Relaxed structures from a DFT study of CHOH adsorbed on Mo(110) precovered with 10.7 O per nm²

They can include metastable forms and reference structures, such as a clean host or a free molecule. Learned potentials proposed many of the starting structures, and made any amorphous part.

A slab (CH2Mo64O13), relaxed in rev-vdW-DF2 with the first 32 atoms held:
80
Lattice="10.9074 0 0 -3.6358 10.2836 0 0 0 22.5" pbc="T T F"
Mo 0 0 6
Mo 2.727 0 6
Mo 5.454 0 6
Mo 8.181 0 6
Mo -0.909 2.571 6
Mo 1.818 2.571 6
Mo 4.545 2.571 6
Mo 7.272 2.571 6
Mo -1.818 5.142 6
Mo 0.909 5.142 6
Mo 3.636 5.142 6
Mo 6.363 5.142 6
Mo -2.727 7.713 6
Mo 0 7.713 6
Mo 2.727 7.713 6
Mo 5.454 7.713 6
Mo 0.909 1.285 8.226
Mo 3.636 1.285 8.226
Mo 6.363 1.285 8.226
Mo 9.089 1.285 8.226
Mo 0 3.856 8.226
Mo 2.727 3.856 8.226
Mo 5.454 3.856 8.226
Mo 8.181 3.856 8.226
Mo -0.909 6.427 8.226
Mo 1.818 6.427 8.226
Mo 4.545 6.427 8.226
Mo 7.272 6.427 8.226
Mo -1.818 8.998 8.226
Mo 0.909 8.998 8.226
Mo 3.636 8.998 8.226
Mo 6.363 8.998 8.226
Mo 8.196 0.039 10.428
Mo 6.35 5.173 10.442
Mo -2.723 7.702 10.45
Mo -0.9 10.215 10.445
Mo 0.009 0 10.47
Mo 1.825 2.514 10.467
Mo 4.543 2.528 10.455
Mo -0.909 2.575 10.453
Mo 7.231 2.6 10.525
Mo 0.952 5.081 10.465
Mo 3.681 5.105 10.471
Mo 9.09 5.126 10.469
Mo 0.043 7.648 10.485
Mo 2.784 7.683 10.475
Mo 5.476 7.727 10.451
Mo 1.85 10.26 10.524
Mo 8.176 4.017 12.626
Mo 3.852 9.198 12.646
Mo 3.628 0.917 12.667
Mo 0.953 1.219 12.729
Mo 9.105 1.408 12.675
Mo 2.825 3.516 12.666
Mo 0.022 3.796 12.748
Mo 5.458 4.089 12.706
Mo 1.992 6.079 12.69
Mo -0.759 6.377 12.659
Mo 7.334 6.502 12.731
Mo 4.562 6.73 12.731
Mo 1.132 8.699 12.739
Mo -1.715 8.896 12.705
Mo 6.454 9.101 12.652
Mo 6.152 1.539 12.921
O 4.547 2.538 13.715
O 3.607 5.144 13.696
O 2.789 7.749 13.713
O 7.603 0.555 13.821
O 4.993 0.061 13.871
O 2.227 0.219 13.934
O 10.362 0.382 13.883
O 1.362 2.826 13.922
O 9.386 3.062 13.911
O 0.495 5.428 13.907
O -0.382 7.948 13.886
O 7.751 8.122 13.91
C 6.669 4.852 14.276
O 6.08 6.212 14.544
H 7.051 4.459 15.229
H 6.537 6.736 15.245

A slab (CH2Mo64O13), relaxed in rev-vdW-DF2 with the first 32 atoms held:
80
Lattice="10.9074 0 0 -3.6358 10.2836 0 0 0 22.5" pbc="T T F"
Mo 0 0 6
Mo 2.727 0 6
Mo 5.454 0 6
Mo 8.181 0 6
Mo -0.909 2.571 6
Mo 1.818 2.571 6
Mo 4.545 2.571 6
Mo 7.272 2.571 6
Mo -1.818 5.142 6
Mo 0.909 5.142 6
Mo 3.636 5.142 6
Mo 6.363 5.142 6
Mo -2.727 7.713 6
Mo 0 7.713 6
Mo 2.727 7.713 6
Mo 5.454 7.713 6
Mo 0.909 1.285 8.226
Mo 3.636 1.285 8.226
Mo 6.363 1.285 8.226
Mo 9.089 1.285 8.226
Mo 0 3.856 8.226
Mo 2.727 3.856 8.226
Mo 5.454 3.856 8.226
Mo 8.181 3.856 8.226
Mo -0.909 6.427 8.226
Mo 1.818 6.427 8.226
Mo 4.545 6.427 8.226
Mo 7.272 6.427 8.226
Mo -1.818 8.998 8.226
Mo 0.909 8.998 8.226
Mo 3.636 8.998 8.226
Mo 6.363 8.998 8.226
Mo 4.525 2.559 10.413
Mo 7.272 2.572 10.449
Mo 3.671 5.105 10.45
Mo 0 0.002 10.469
Mo 8.202 -0.001 10.474
Mo -0.9 2.559 10.463
Mo 1.797 2.554 10.457
Mo -1.792 5.124 10.459
Mo 0.961 5.106 10.473
Mo 6.363 5.136 10.476
Mo -2.692 7.709 10.453
Mo 0.054 7.69 10.491
Mo 2.79 7.681 10.494
Mo 5.489 7.698 10.501
Mo -0.894 10.266 10.467
Mo 1.843 10.279 10.488
Mo 3.621 1.166 12.64
Mo 5.403 3.765 12.617
Mo 8.162 3.905 12.619
Mo -0.718 6.415 12.642
Mo 0.912 1.192 12.708
Mo 6.298 1.244 12.669
Mo 2.704 3.622 12.699
Mo -0.034 3.827 12.748
Mo 2.105 6.335 12.714
Mo 7.526 6.462 12.687
Mo -1.716 8.949 12.732
Mo 1.035 8.885 12.739
Mo 3.751 8.948 12.727
Mo 6.505 9.014 12.72
Mo 9.047 1.3 12.75
Mo 4.809 6.508 12.819
O 3.725 5.032 13.713
O 0.577 5.467 13.829
O 2.275 0.307 13.896
O 4.939 0.3 13.871
O 7.614 0.357 13.88
O 10.382 0.357 13.93
O 1.325 2.836 13.905
O 9.418 2.969 13.894
O -0.396 7.98 13.899
O 2.365 7.965 13.919
O 7.824 8.042 13.938
O 5.092 8.096 13.965
C 6.734 4.369 14.197
O 6.274 5.812 14.403
H 6.911 3.947 15.198
H 6.464 6.253 15.264

A slab (CH2Mo64O13), relaxed in rev-vdW-DF2 with the first 32 atoms held:
80
Lattice="10.9074 0 0 -3.6358 10.2836 0 0 0 22.5" pbc="T T F"
Mo 0 0 6
Mo 2.727 0 6
Mo 5.454 0 6
Mo 8.181 0 6
Mo -0.909 2.571 6
Mo 1.818 2.571 6
Mo 4.545 2.571 6
Mo 7.272 2.571 6
Mo -1.818 5.142 6
Mo 0.909 5.142 6
Mo 3.636 5.142 6
Mo 6.363 5.142 6
Mo -2.727 7.713 6
Mo 0 7.713 6
Mo 2.727 7.713 6
Mo 5.454 7.713 6
Mo 0.909 1.285 8.226
Mo 3.636 1.285 8.226
Mo 6.363 1.285 8.226
Mo 9.089 1.285 8.226
Mo 0 3.856 8.226
Mo 2.727 3.856 8.226
Mo 5.454 3.856 8.226
Mo 8.181 3.856 8.226
Mo -0.909 6.427 8.226
Mo 1.818 6.427 8.226
Mo 4.545 6.427 8.226
Mo 7.272 6.427 8.226
Mo -1.818 8.998 8.226
Mo 0.909 8.998 8.226
Mo 3.636 8.998 8.226
Mo 6.363 8.998 8.226
Mo -0.88 2.532 10.448
Mo 1.817 2.564 10.425
Mo 7.259 10.267 10.417
Mo 2.728 0.006 10.46
Mo 7.32 2.526 10.496
Mo 4.568 2.554 10.486
Mo -1.75 5.103 10.504
Mo 0.955 5.131 10.466
Mo 3.679 5.147 10.453
Mo 6.427 5.125 10.488
Mo -2.7 7.707 10.489
Mo 0.017 7.703 10.479
Mo 2.72 7.705 10.462
Mo 5.465 7.704 10.478
Mo 1.818 10.263 10.471
Mo 4.51 10.27 10.462
Mo 0.801 1.208 12.64
Mo 3.551 1.299 12.595
Mo 9.093 1.055 12.683
Mo 8.469 3.732 12.727
Mo 0.331 3.892 12.689
Mo 3.019 3.948 12.698
Mo 5.676 3.871 12.653
Mo 7.408 6.316 12.743
Mo -0.788 6.351 12.742
Mo 1.95 6.428 12.714
Mo 4.671 6.393 12.732
Mo -1.904 8.947 12.663
Mo 3.616 8.921 12.727
Mo 6.32 8.895 12.667
Mo 0.845 8.992 12.742
Mo 6.294 1.233 12.822
O 2.034 2.45 13.686
O -0.864 2.595 13.715
O 4.732 0.416 13.907
O 6.93 2.902 13.876
O 5.991 5.433 13.913
O 8.735 5.369 13.919
O 0.566 5.452 13.928
O 3.281 5.471 13.938
O 2.166 8.042 13.93
O 4.996 8.016 13.917
O 7.665 8.02 13.873
O -0.582 8.052 13.879
C 7.273 0.128 14.327
O 8.6 0.563 14.747
H 3.067 10.078 15.207
H 8.537 1.366 15.313

A slab (CH2Mo64O13), relaxed in rev-vdW-DF2 with the first 32 atoms held:
80
Lattice="10.9074 0 0 -3.6358 10.2836 0 0 0 22.5" pbc="T T F"
Mo 0 0 6
Mo 2.727 0 6
Mo 5.454 0 6
Mo 8.181 0 6
Mo -0.909 2.571 6
Mo 1.818 2.571 6
Mo 4.545 2.571 6
Mo 7.272 2.571 6
Mo -1.818 5.142 6
Mo 0.909 5.142 6
Mo 3.636 5.142 6
Mo 6.363 5.142 6
Mo -2.727 7.713 6
Mo 0 7.713 6
Mo 2.727 7.713 6
Mo 5.454 7.713 6
Mo 0.909 1.285 8.226
Mo 3.636 1.285 8.226
Mo 6.363 1.285 8.226
Mo 9.089 1.285 8.226
Mo 0 3.856 8.226
Mo 2.727 3.856 8.226
Mo 5.454 3.856 8.226
Mo 8.181 3.856 8.226
Mo -0.909 6.427 8.226
Mo 1.818 6.427 8.226
Mo 4.545 6.427 8.226
Mo 7.272 6.427 8.226
Mo -1.818 8.998 8.226
Mo 0.909 8.998 8.226
Mo 3.636 8.998 8.226
Mo 6.363 8.998 8.226
Mo 4.526 2.549 10.403
Mo -1.788 5.123 10.444
Mo 6.38 5.14 10.444
Mo -0.905 10.266 10.447
Mo 0.002 -0.001 10.487
Mo -0.881 2.548 10.467
Mo 1.831 2.551 10.494
Mo 7.279 2.562 10.456
Mo 0.953 5.111 10.488
Mo 3.683 5.107 10.502
Mo -2.718 7.709 10.454
Mo 0.021 7.698 10.485
Mo 2.784 7.673 10.495
Mo 5.479 7.697 10.506
Mo 1.837 10.259 10.45
Mo 4.572 10.269 10.463
Mo 6.383 1.217 12.56
Mo 8.214 3.915 12.602
Mo 3.709 1.147 12.685
Mo 0.976 1.229 12.731
Mo 9.104 1.313 12.738
Mo 2.826 3.736 12.748
Mo 5.522 3.702 12.669
Mo 1.978 6.316 12.729
Mo -0.787 6.417 12.657
Mo 7.45 6.412 12.678
Mo 0.978 8.899 12.657
Mo -1.75 8.964 12.719
Mo 3.678 8.964 12.742
Mo 6.452 8.987 12.731
Mo 0.027 3.846 12.755
Mo 4.703 6.384 12.823
O 2.34 0.286 13.91
O 7.597 0.391 13.865
O 10.425 0.364 13.907
O 4.252 2.695 13.898
O 1.373 2.877 13.905
O 9.457 2.982 13.894
O 3.279 5.388 13.919
O 0.461 5.494 13.89
O -0.406 8.014 13.865
O 2.27 8.031 13.89
O 7.799 8.009 13.917
O 5.016 8.05 13.933
C 6.804 4.454 14.218
O 6.192 5.821 14.421
H 7.039 4.05 15.214
H 6.41 6.33 15.238

A slab (Mo64O12), relaxed in rev-vdW-DF2 with the first 32 atoms held:
76
Lattice="10.9074 0 0 -3.6358 10.2836 0 0 0 22.5" pbc="T T F"
Mo 0 0 6
Mo 2.727 0 6
Mo 5.454 0 6
Mo 8.181 0 6
Mo -0.909 2.571 6
Mo 1.818 2.571 6
Mo 4.545 2.571 6
Mo 7.272 2.571 6
Mo -1.818 5.142 6
Mo 0.909 5.142 6
Mo 3.636 5.142 6
Mo 6.363 5.142 6
Mo -2.727 7.713 6
Mo 0 7.713 6
Mo 2.727 7.713 6
Mo 5.454 7.713 6
Mo 0.909 1.285 8.226
Mo 3.636 1.285 8.226
Mo 6.363 1.285 8.226
Mo 9.089 1.285 8.226
Mo 0 3.856 8.226
Mo 2.727 3.856 8.226
Mo 5.454 3.856 8.226
Mo 8.181 3.856 8.226
Mo -0.909 6.427 8.226
Mo 1.818 6.427 8.226
Mo 4.545 6.427 8.226
Mo 7.272 6.427 8.226
Mo -1.818 8.998 8.226
Mo 0.909 8.998 8.226
Mo 3.636 8.998 8.226
Mo 6.363 8.998 8.226
Mo 4.559 2.569 10.446
Mo 6.389 5.144 10.406
Mo -0.875 2.544 10.47
Mo 1.845 2.551 10.495
Mo 7.291 2.563 10.47
Mo -1.79 5.117 10.456
Mo 0.955 5.102 10.494
Mo 3.677 5.118 10.483
Mo -2.719 7.702 10.466
Mo 0.018 7.692 10.485
Mo 2.771 7.679 10.495
Mo 5.473 7.705 10.477
Mo -0.905 10.269 10.459
Mo 1.838 10.27 10.46
Mo 4.571 10.268 10.472
Mo 7.273 10.278 10.488
Mo 6.375 1.23 12.576
Mo 8.206 3.881 12.583
Mo 7.412 6.393 12.641
Mo 3.695 1.115 12.701
Mo 0.969 1.217 12.735
Mo 5.575 3.815 12.654
Mo 1.967 6.297 12.732
Mo -0.779 6.405 12.666
Mo 4.744 6.35 12.703
Mo -1.755 8.946 12.722
Mo 0.971 8.887 12.658
Mo 3.659 8.975 12.748
Mo 6.437 8.968 12.736
Mo 9.086 1.283 12.753
Mo 2.844 3.719 12.756
Mo 0.051 3.838 12.753
O 4.444 2.657 13.825
O 2.327 0.277 13.923
O 10.422 0.345 13.909
O 7.598 0.385 13.889
O 1.404 2.873 13.905
O 9.441 2.995 13.866
O 3.342 5.37 13.866
O 0.469 5.477 13.902
O 7.766 7.931 13.885
O -0.41 8.008 13.873
O 2.27 8.004 13.879
O 5.024 7.984 13.876
